Relaxed structures from a DFT study of an O vacancy near the interface of monoclinic HfO2(001) on amorphous SiO2

They can include metastable forms and reference structures, such as a clean host or a free molecule. Learned potentials proposed many of the starting structures, and made any amorphous part.

A periodic cell (Hf100O355Si78), relaxed in HSE06:
533
Lattice="11.5873 11.5557 0 -11.3424 11.5557 0 0 0 26.6217" pbc="T T T"
O -0.965 1.834 0.11
O 0.531 4.084 0.056
O 2.879 8.647 0.092
O -3.524 8.836 0.106
O 7.941 8.837 0.106
O -8.01 11.328 0.096
O 3.455 11.327 0.097
O -0.843 13.387 0.111
O 0.65 15.638 0.057
O 3.001 20.202 0.092
O 1.183 6.739 0.214
O 1.302 18.294 0.213
O -5.184 15.711 0.313
O 6.282 15.71 0.315
O -1.829 5.299 0.525
O 0.59 9.31 0.514
O -8.559 13.857 0.516
O 2.905 13.856 0.516
O -1.708 16.856 0.524
O 0.712 20.866 0.514
O -3.885 11.817 0.622
O 7.58 11.815 0.626
Hf -5.775 11.409 0.68
Hf 5.69 11.408 0.68
O -6.011 7.022 0.759
O 5.456 7.021 0.759
Hf 3.548 6.786 0.947
Hf -1.466 9.017 0.975
Hf 3.668 18.341 0.951
Hf -1.343 20.574 0.974
Hf 0.786 2.235 1.226
Hf 0.908 13.79 1.226
Hf -3.706 4.49 1.255
Hf -3.584 16.046 1.253
Hf -2.218 12.348 1.411
Hf 9.248 12.349 1.412
Hf -6.615 14.753 1.394
Hf 4.85 14.752 1.395
Hf 0.13 5.59 1.587
Hf -9.058 10.102 1.555
Hf 2.407 10.101 1.556
Hf 0.251 17.145 1.587
Hf -4.644 7.995 1.678
Hf 6.821 7.996 1.679
O 3.617 4.908 1.762
O -10.146 11.874 1.782
O 1.319 11.873 1.783
O -3.03 14.244 1.819
O 8.435 14.244 1.82
O 3.74 16.462 1.763
O -5.611 9.735 1.889
O 5.852 9.734 1.889
O -0.836 7.355 2.008
O -0.714 18.911 2.006
O -1.337 10.693 2.401
O 10.128 10.694 2.402
O -5.872 13.008 2.365
O 5.593 13.008 2.366
O 0.908 3.779 2.546
O -3.721 6.17 2.466
O 1.031 15.334 2.546
O -3.598 17.726 2.466
O -8.18 8.359 2.568
O 3.285 8.358 2.569
O -0.641 1.748 2.742
O -2.848 8.671 2.721
O 8.617 8.672 2.72
O -0.519 13.303 2.742
O 1.673 6.272 2.828
O -7.609 10.965 2.787
O 3.855 10.964 2.789
O -5.039 15.577 2.829
O 6.426 15.577 2.831
O 1.798 17.827 2.824
O -1.14 5.118 3.23
O -7.798 14.413 3.229
O 3.666 14.411 3.23
O -1.017 16.673 3.229
O 1.249 9.739 3.273
O -3.198 12.116 3.287
O 8.269 12.117 3.29
O 1.371 21.296 3.272
O -5.578 7.583 3.492
O 5.889 7.585 3.493
Hf 2.621 4.621 3.698
Hf -1.971 6.971 3.712
Hf -6.629 9.351 3.748
Hf 4.836 9.351 3.749
Hf -11.126 11.559 3.657
Hf 0.338 11.559 3.657
Hf -4.196 13.849 3.691
Hf 7.268 13.849 3.693
Hf 2.743 16.176 3.698
Hf -1.849 18.527 3.71
Hf -7.371 12.612 4.033
Hf 4.093 12.611 4.034
Hf 1.77 7.934 4.134
Hf -2.799 10.303 4.101
Hf 8.666 10.302 4.102
Hf 1.892 19.489 4.132
Hf -0.606 3.356 4.16
Hf -5.15 5.692 4.179
Hf -0.484 14.911 4.16
Hf -5.027 17.247 4.178
O -9.405 12.349 4.412
O 2.059 12.348 4.414
O -2.609 3.042 4.511
O 4.321 5.392 4.483
O -4.809 10.031 4.46
O 6.655 10.037 4.458
O -2.486 14.596 4.511
O 4.444 16.947 4.483
O -0.238 7.56 4.569
O -0.116 19.116 4.567
O -0.92 10.557 5.048
O 10.546 10.558 5.048
O -5.479 12.875 5.037
O 5.985 12.875 5.039
O 1.307 3.641 5.104
O -3.248 5.934 5.119
O 1.429 15.196 5.104
O -3.125 17.49 5.119
O -7.821 8.253 5.16
O 3.644 8.254 5.162
O -0.31 1.47 5.339
O -7.085 10.724 5.35
O -0.187 13.025 5.339
O 2.069 6.079 5.419
O -2.51 8.387 5.374
O 4.379 10.723 5.351
O -4.736 15.337 5.385
O 6.728 15.337 5.389
O 2.189 17.635 5.417
O -2.388 19.943 5.369
O 1.364 8.973 5.922
O -3.184 11.301 5.926
O 8.283 11.294 5.933
O -7.745 13.604 5.904
O 3.718 13.604 5.904
O 1.487 20.529 5.919
O -0.965 4.386 5.96
O -0.843 15.942 5.958
O -5.508 6.595 6.052
O 5.958 6.589 6.053
Hf 1.597 1.742 6.286
Hf -2.982 4.059 6.348
Hf -0.61 8.622 6.344
Hf -5.182 10.962 6.296
Hf 6.283 10.959 6.298
Hf 1.717 13.298 6.287
Hf -2.86 15.613 6.349
Hf -0.488 20.18 6.339
Hf 3.931 6.359 6.379
Hf 4.052 17.914 6.378
Hf -8.357 9.657 6.746
Hf 3.108 9.658 6.748
Hf -1.437 11.977 6.713
Hf 10.029 11.978 6.715
Hf -6.02 14.31 6.72
Hf 5.441 14.309 6.72
Hf 0.775 5.067 6.792
Hf -3.764 7.35 6.793
Hf 0.894 16.625 6.792
Hf -3.639 18.903 6.789
O -9.327 11.447 7.04
O 2.136 11.447 7.043
O 4.37 4.537 7.148
O -4.749 9.125 7.104
O 6.705 9.115 7.092
O -2.367 13.793 7.135
O 9.09 13.793 7.133
O 4.488 16.089 7.144
O -0.147 6.858 7.24
O -0.025 18.418 7.239
O -0.586 10.279 7.645
O -0.463 21.834 7.646
O 1.654 3.357 7.715
O -5.138 12.601 7.659
O 6.33 12.605 7.661
O 1.768 14.914 7.716
O -2.893 5.656 7.771
O -7.464 7.958 7.767
O 4 7.959 7.771
O -2.758 17.209 7.771
O 0.106 1.292 7.949
O -6.68 10.517 7.933
O 4.786 10.517 7.933
O 2.452 5.917 8.044
O -2.109 8.192 8.035
O 0.226 12.848 7.951
O -4.327 15.167 7.984
O 7.144 15.181 7.994
O 2.572 17.471 8.041
O -1.99 19.752 8.026
O 2.008 9.303 8.51
O -2.514 11.639 8.52
O 8.966 11.647 8.53
O -7.057 13.991 8.542
O 4.401 13.986 8.539
O 2.133 20.859 8.508
O -0.309 4.708 8.62
O -0.195 16.269 8.621
O -4.798 7.034 8.68
O 6.676 7.038 8.679
Hf -5.797 8.806 8.941
Hf 5.671 8.8 8.941
Hf -10.374 11.116 8.874
Hf 1.086 11.117 8.875
Hf -3.433 13.428 8.9
Hf 8.033 13.427 8.903
Hf 3.328 4.209 8.978
Hf 3.444 15.762 8.975
Hf -1.234 6.511 9.069
Hf -1.115 18.077 9.065
Hf 4.824 12.15 9.285
Hf -6.64 12.153 9.285
Hf 0.159 2.894 9.376
Hf -4.367 5.205 9.437
Hf -2.087 9.832 9.36
Hf 9.384 9.829 9.358
Hf 0.274 14.456 9.378
Hf -4.254 16.764 9.435
Hf 2.486 7.558 9.454
Hf 2.614 19.109 9.453
O -4.074 9.537 9.729
O 7.388 9.576 9.691
O -8.636 11.818 9.663
O 2.827 11.814 9.665
O -1.829 2.442 9.868
O 0.529 7.099 9.927
O -1.711 14.008 9.87
O 5.216 16.447 9.862
O -6.243 16.468 9.877
O 0.651 18.656 9.921
O -0.209 10.134 10.203
O -0.08 21.696 10.204
O 2.019 3.181 10.307
O -4.757 12.4 10.254
O 6.71 12.39 10.257
O 2.137 14.737 10.309
O -2.504 5.374 10.396
O -7.038 7.737 10.39
O 4.422 7.73 10.398
O -2.414 16.994 10.444
O 0.464 0.995 10.549
O -6.327 10.229 10.513
O 5.133 10.222 10.512
O 0.584 12.55 10.549
O -4.004 14.845 10.523
O 7.456 14.842 10.532
O 2.838 5.593 10.639
O 2.957 17.156 10.636
O -1.77 7.911 10.733
O -1.644 19.492 10.713
O 2.112 8.826 11.114
O -2.496 10.949 11.138
O -7.027 13.181 11.065
O 4.439 13.173 11.066
O 2.235 20.383 11.108
O 8.97 10.915 11.159
O -0.216 3.868 11.255
O -0.102 15.443 11.251
O -4.75 6.116 11.517
Hf -9.022 12.767 11.525
Hf 2.442 12.761 11.526
Hf -2.252 3.621 11.586
Hf 4.688 5.935 11.633
Hf 7.054 10.442 11.589
Hf -4.405 10.458 11.603
Hf -2.143 15.19 11.593
Hf 4.831 17.476 11.627
Hf 0.114 8.244 11.715
Hf 0.241 19.798 11.707
Hf -0.711 11.531 11.832
Hf 10.759 11.522 11.834
Hf 6.251 13.746 11.795
Hf -5.217 13.761 11.79
Hf -7.611 9.463 11.899
Hf 3.857 9.457 11.905
Hf 1.547 4.586 12.036
Hf 1.674 16.145 12.03
O 7.419 8.666 12.27
O -8.446 11.137 12.336
O 3.026 11.133 12.341
Hf -2.932 18.56 12.348
Hf -3.057 7.03 12.387
O -3.946 8.756 12.374
O -6.336 15.427 12.486
O 5.132 15.407 12.489
O 1.46 6.859 12.575
O 1.586 18.422 12.577
O -0.451 9.832 12.709
O -0.319 21.382 12.712
O 2.541 2.889 12.846
O -1.713 13.205 12.793
O 9.755 13.194 12.792
O 2.664 14.442 12.844
O -4.143 12.224 12.876
O 7.324 12.214 12.877
O -7.458 7.703 12.996
O 4.002 7.688 12.999
O -3.739 14.62 13.04
O 7.736 14.615 13.04
O -2.124 4.94 13.085
O -6.014 10.51 13.086
O 5.461 10.498 13.087
O -1.995 16.467 13.113
O -0.859 18.591 13.14
O -0.982 7.063 13.178
O -10.653 12.205 13.153
O 0.814 12.201 13.151
O 3.279 5.375 13.283
O 3.411 16.941 13.271
Si -7.347 14.674 13.541
Si 4.118 14.658 13.54
Si 2.71 6.868 13.596
O 4.901 13.149 13.597
O -6.559 13.166 13.592
Si 8.368 13.247 13.642
Si -3.099 13.255 13.642
Si 2.841 18.432 13.59
O 0.463 4.768 13.655
O 0.603 16.318 13.657
Si -0.887 5.573 13.937
Si -0.751 17.119 13.934
Si -6.313 11.618 14.229
Si 5.156 11.603 14.232
O 1.6 9.813 14.268
O -3.267 18.497 14.33
O 1.729 21.382 14.27
O -3.392 6.926 14.366
Si -10.642 11.281 14.468
Si 0.824 11.273 14.465
O 2.299 7.399 15.069
O -0.68 11.013 15.061
O 3.923 11.045 15.07
O 10.782 11.015 15.057
O -7.551 11.078 15.07
O -7.451 15.063 15.059
O 4.016 15.064 15.055
O 2.43 18.963 15.064
O -3.147 13.233 15.265
O 8.318 13.227 15.265
O -5.211 11.811 15.382
O 6.255 11.804 15.385
O -1.066 5.367 15.536
Si 1.612 8.793 15.539
O 8.97 9.099 15.545
O -0.918 16.938 15.536
Si 1.742 20.356 15.536
O -2.499 9.1 15.564
O -9.842 11.961 15.724
O 1.635 11.954 15.713
Si -3.117 19.21 15.749
Si -3.236 7.654 15.776
O 0.069 8.642 15.965
Si -1.112 9.767 16.014
O 0.197 20.201 15.956
Si -0.989 21.321 16.006
Si -4.454 12.943 16.231
Si 7.011 12.939 16.232
Si -8.57 11.132 16.303
Si 2.9 11.119 16.299
O -4.693 7.852 16.422
O 6.77 7.857 16.399
O -5.341 14.298 16.436
O 6.122 14.293 16.435
Si -6.735 15.139 16.489
Si 4.728 15.135 16.488
O -9.003 9.6 16.677
O 2.457 9.592 16.678
O 4.771 5.16 16.772
O 4.892 16.71 16.779
O -2.434 6.88 16.982
O -2.323 18.431 16.959
Si -1.212 5.833 17.073
Si -1.089 17.399 17.071
O -1.232 10.319 17.51
O 10.226 10.309 17.504
O -7.805 14.528 17.52
O 3.654 14.519 17.513
O 0.155 6.544 17.564
O -7.938 11.883 17.57
O 3.533 11.875 17.562
O 0.263 18.126 17.58
O -6.891 7.707 17.653
O 4.582 7.706 17.652
O -4.139 12.331 17.692
O 7.328 12.33 17.693
Si -5.383 8.313 17.788
Si 6.093 8.309 17.776
Si 4.201 6.149 17.925
O -5.147 9.899 17.878
O 6.333 9.893 17.876
Si 4.317 17.705 17.925
O 2.623 5.998 18.126
O 2.737 17.555 18.113
O -1.449 4.668 18.217
O -1.324 16.231 18.213
Si 3.199 13.242 18.37
Si -8.265 13.253 18.377
O 1.504 1.723 18.702
Si -4.433 11.084 18.713
Si 7.038 11.081 18.714
O 1.626 13.259 18.695
Si 1.2 6.36 18.772
Si 1.321 17.924 18.773
Si -1.402 10.587 19.076
Si 10.068 10.585 19.071
O -4.817 7.69 19.187
O 6.665 7.679 19.171
O 4.976 5.657 19.252
O 5.086 17.219 19.259
O -2.998 10.695 19.373
O 8.474 10.698 19.376
O -0.602 11.931 19.447
O 10.873 11.929 19.433
O 1.318 7.712 19.628
O 1.456 19.269 19.636
Si -0.756 4.373 19.685
O 0.653 5.173 19.72
O -7.366 13.288 19.699
O 4.099 13.28 19.692
Si -0.63 15.932 19.68
O 0.778 16.732 19.718
Si 0.388 1.468 19.85
Si 0.51 13.021 19.848
O -0.719 9.388 19.928
O -5.514 11.394 19.869
O 5.953 11.388 19.867
O -0.588 20.943 19.922
O -0.45 2.829 19.998
Si 6.144 6.426 20.047
O -0.319 14.388 19.988
Si -5.332 6.43 20.055
O -4.095 5.446 20.319
O -3.964 16.997 20.317
Si 0.725 8.914 20.498
O -9.639 10.121 20.458
O 1.82 10.118 20.454
Si 0.854 20.473 20.499
Si -6.521 12.345 20.689
Si 4.944 12.339 20.684
O -1.678 4.862 20.923
O -1.549 16.414 20.923
O -10.157 12.551 21.2
O 1.31 12.551 21.198
Si -3.144 5.011 21.548
O -6.007 6.824 21.483
O 5.467 6.824 21.473
O 3.804 11.54 21.55
O -5.506 13.273 21.519
O 5.955 13.272 21.515
Si -3.015 16.566 21.549
Si -9.264 11.235 21.586
Si 2.2 11.232 21.582
O -7.66 11.546 21.556
O -6.113 15.755 21.989
O 5.346 15.753 21.992
O 0.553 8.474 22.051
O -3.591 15.149 22.15
O 7.868 15.148 22.145
O 0.675 20.035 22.052
Si -5.092 14.559 22.377
Si 6.368 14.557 22.374
Si 5.036 5.705 22.561
Si 5.154 17.258 22.567
O -3.176 6.191 22.681
O -3.048 17.749 22.679
O -9.745 10.606 23.021
O 1.719 10.603 23.018
O 3.545 5.829 23.103
O 3.662 17.381 23.109
Si 0.75 9.329 23.408
Si 0.873 20.887 23.41
O -5.339 17.403 23.847
O -5.465 5.842 23.853
O -0.685 9.809 23.949
O -5.281 14.033 23.905
O 6.181 14.029 23.903
Si -4.07 6.61 23.983
Si -3.944 18.168 23.98
O -0.562 21.368 23.951
O -4.346 8.171 24.25
O 7.123 8.174 24.247
O -1.204 12.25 24.336
O 10.261 12.253 24.337
O -0.223 2.98 24.422
O 1.71 4.676 24.363
O -0.107 14.535 24.424
O 1.832 16.221 24.366
O -3.18 10.408 24.495
O 8.286 10.412 24.496
Si 3.219 5.176 24.557
O 1.337 8.408 24.598
O -7.81 12.99 24.592
O 3.654 12.987 24.593
Si 3.339 16.726 24.562
O 1.46 19.964 24.598
O -0.752 5.495 24.761
Si -1.653 10.76 24.802
Si 9.812 10.764 24.803
O -0.628 17.052 24.761
Si -6.534 13.989 24.902
Si 4.931 13.986 24.903
O -7.2 15.447 24.928
O 4.266 15.444 24.932
Si 0.335 4.355 25.068
Si 0.455 15.908 25.069
Si -0.366 1.609 25.214
Si -0.246 13.162 25.214
O -3.314 6.029 25.296
Si -4.187 9.413 25.294
Si 7.28 9.414 25.293
O -3.19 17.586 25.293
O 3.448 6.218 25.709
O -5.514 10.2 25.716
O 5.951 10.2 25.716
O -10.208 12.631 25.681
O 1.256 12.631 25.681
O 3.566 17.769 25.713
Si -1.778 6.21 25.776
Si -1.655 17.767 25.775
O -1.318 7.714 26.013
Si -8.572 12.654 25.985
Si 2.891 12.653 25.986
O -1.196 19.272 26.012
Si 1.382 8.218 26.195
Si 1.503 19.773 26.195
O -1.491 10.757 26.418
O 9.975 10.76 26.42
O -6.133 13.388 26.373
O 5.334 13.386 26.373
